Relaxed structures: R-3 YI3(0001) on F-43m GaP(111)A

1 cell of YI3(0001) on 4 of GaP(111)A, with [11-20] along [10-1]; the film is strained by +2.4% and +2.4% in the plane and −1.2% along its normal. The learned potential PET-MAD placed the film on the substrate, for up to three pairs of terminations. DFT then relaxed up to 6 Å on each side of the interface, with the rest of the substrate held and the rest of the film rigid, and the same atoms of each slab alone.

The interface (32 Ga, 18 I, 32 P and 6 Y atoms), relaxed in r2SCAN+rVV10:
88
Lattice="7.6854 0 0 3.8427 6.6558 0 0 0 56" pbc="T T F"
P 1.968 1.134 6.588
P 5.723 1.132 6.586
P 3.847 4.384 6.584
Ga 7.689 1.789 7.603
Ga 3.846 2.219 7.582
Ga 5.399 5.758 7.598
Ga 9.983 5.757 7.601
P 3.846 2.219 9.941
P 7.688 2.243 9.923
P 5.787 5.536 9.921
P 9.59 5.536 9.921
Ga 0.003 0.001 10.713
Ga 3.846 0.019 10.708
Ga 1.941 3.321 10.709
Ga 5.75 3.321 10.709
P 0 0 13.07
P 3.843 0 13.07
P 1.921 3.328 13.07
P 5.764 3.328 13.07
Ga 1.921 1.109 13.854
Ga 5.764 1.109 13.854
Ga 3.843 4.437 13.854
Ga 7.685 4.437 13.854
P 1.921 1.109 16.207
P 5.764 1.109 16.207
P 3.843 4.437 16.207
P 7.685 4.437 16.207
Ga 3.843 2.219 16.992
Ga 7.685 2.219 16.992
Ga 5.764 5.546 16.992
Ga 9.607 5.546 16.992
P 3.843 2.219 19.345
P 7.685 2.219 19.345
P 5.764 5.546 19.345
P 9.607 5.546 19.345
Ga 0 0 20.129
Ga 3.843 0 20.129
Ga 1.921 3.328 20.129
Ga 5.764 3.328 20.129
P 0 0 22.483
P 3.843 0 22.483
P 1.921 3.328 22.483
P 5.764 3.328 22.483
Ga 1.921 1.109 23.267
Ga 5.764 1.109 23.267
Ga 3.843 4.437 23.267
Ga 7.685 4.437 23.267
P 1.916 1.11 25.624
P 5.769 1.111 25.613
P 3.838 4.439 25.613
P 7.678 4.442 25.647
Ga 3.848 2.22 26.374
Ga 7.68 2.212 26.422
Ga 5.741 5.551 26.421
Ga 9.616 5.557 26.402
P 3.878 2.227 28.73
P 7.656 2.174 28.784
P 5.669 5.557 28.782
P 9.67 5.592 28.771
Ga 9.593 3.33 29.307
Ga 7.652 6.617 29.308
Ga 5.788 3.354 29.586
Ga 7.687 0.036 29.866
I 1.973 3.33 31.972
I 7.685 6.622 31.974
P 7.679 0.029 32.144
I 5.775 3.319 32.112
Y 1.717 0.971 33.907
Y 9.855 5.667 33.922
I 4.412 1.064 35.51
I 8.424 3.374 35.512
I 4.471 5.612 35.839
I 6.871 1.129 39.059
I 3.218 3.444 39.061
I 7.048 5.457 39.064
Y 5.714 3.342 40.798
Y 9.556 5.561 40.778
I 4.557 1.119 42.517
I 8.222 3.448 42.514
I 4.366 5.46 42.514
I 7.067 1.238 45.948
I 3.212 3.227 45.943
I 6.858 5.563 45.949
Y 1.867 1.126 47.685
Y 5.706 3.342 47.673
I 4.367 1.243 49.411
I 8.202 3.225 49.411
I 4.569 5.559 49.416

The strained slab of R-3 YI3(0001) alone (18 I and 6 Y atoms), relaxed in r2SCAN+rVV10:
24
Lattice="7.6854 0 0 3.8427 6.6558 0 0 0 30.72" pbc="T T F"
I 7.054 1.032 6.738
I 3.019 3.37 6.74
I 7.058 5.697 6.733
Y 1.869 1.147 8.462
Y 9.553 5.586 8.473
I 4.356 1.033 10.201
I 8.406 3.362 10.199
I 4.362 5.708 10.204
I 6.863 1.152 13.63
I 3.209 3.467 13.633
I 7.04 5.48 13.635
Y 9.548 5.584 15.349
Y 5.706 3.366 15.369
I 4.548 1.142 17.088
I 8.214 3.471 17.085
I 4.358 5.484 17.085
I 7.058 1.261 20.519
I 3.204 3.25 20.515
I 6.849 5.587 20.52
Y 5.698 3.366 22.244
Y 1.859 1.149 22.256
I 4.359 1.266 23.983
I 8.193 3.249 23.983
I 4.561 5.582 23.987

The interface (32 Ga, 18 I, 32 P and 6 Y atoms), relaxed in r2SCAN+rVV10:
88
Lattice="7.6854 0 0 3.8427 6.6558 0 0 0 57.6" pbc="T T F"
Ga 1.925 3.334 6.84
P 5.766 1.111 7.814
P 1.926 1.246 8.002
P 3.732 4.375 8.005
P 7.801 4.374 8.002
Ga 5.766 5.552 8.342
Ga 3.982 2.147 8.869
Ga 7.555 2.144 8.867
Ga 9.61 5.703 8.868
P 5.767 5.546 10.906
P 3.852 2.216 11.194
P 7.68 2.214 11.193
P 9.609 5.557 11.193
Ga 1.923 3.331 11.905
Ga 5.766 3.366 11.89
Ga 3.878 6.638 11.89
Ga 7.656 6.639 11.89
P 0 0 14.257
P 3.843 0 14.257
P 1.921 3.328 14.257
P 5.764 3.328 14.257
Ga 1.921 1.109 15.041
Ga 5.764 1.109 15.041
Ga 3.843 4.437 15.041
Ga 7.685 4.437 15.041
P 1.921 1.109 17.395
P 5.764 1.109 17.395
P 3.843 4.437 17.395
P 7.685 4.437 17.395
Ga 3.843 2.219 18.179
Ga 7.685 2.219 18.179
Ga 5.764 5.546 18.179
Ga 9.607 5.546 18.179
P 3.843 2.219 20.532
P 7.685 2.219 20.532
P 5.764 5.546 20.532
P 9.607 5.546 20.532
Ga 0 0 21.317
Ga 3.843 0 21.317
Ga 1.921 3.328 21.317
Ga 5.764 3.328 21.317
P 0 0 23.67
P 3.843 0 23.67
P 1.921 3.328 23.67
P 5.764 3.328 23.67
Ga 1.921 1.109 24.454
Ga 5.764 1.109 24.454
Ga 3.843 4.437 24.454
Ga 7.685 4.437 24.454
P 1.903 1.117 26.803
P 5.763 1.096 26.803
P 7.683 4.439 26.816
P 3.853 4.45 26.803
Ga 3.839 2.221 27.544
Ga 7.664 2.211 27.634
Ga 9.621 5.539 27.635
Ga 5.762 5.568 27.634
P 7.65 1.972 30.019
P 3.837 2.22 29.955
P 9.833 5.647 30.022
P 5.56 5.698 30.021
Ga 5.888 3.431 30.119
Ga 9.448 3.392 30.119
Ga 7.704 6.494 30.121
I 9.014 2.32 33.556
I 5.144 4.275 33.552
I 8.772 6.651 33.556
Y 3.799 2.198 35.314
Y 7.642 4.415 35.271
I 6.32 2.297 37.011
I 10.14 4.334 37.009
I 6.467 6.621 37.011
I 5.144 0.088 40.416
I 1.289 2.101 40.419
I 4.954 4.429 40.414
Y 3.796 2.205 42.132
Y 11.483 6.642 42.153
I 2.462 0.092 43.869
I 6.292 2.104 43.869
I 2.64 4.418 43.872
I 8.783 2.207 47.304
I 5.15 4.537 47.303
I 8.98 6.526 47.298
Y 7.636 4.425 49.04
Y 11.475 6.642 49.027
I 6.495 2.203 50.771
I 10.136 4.542 50.766
I 6.285 6.525 50.766
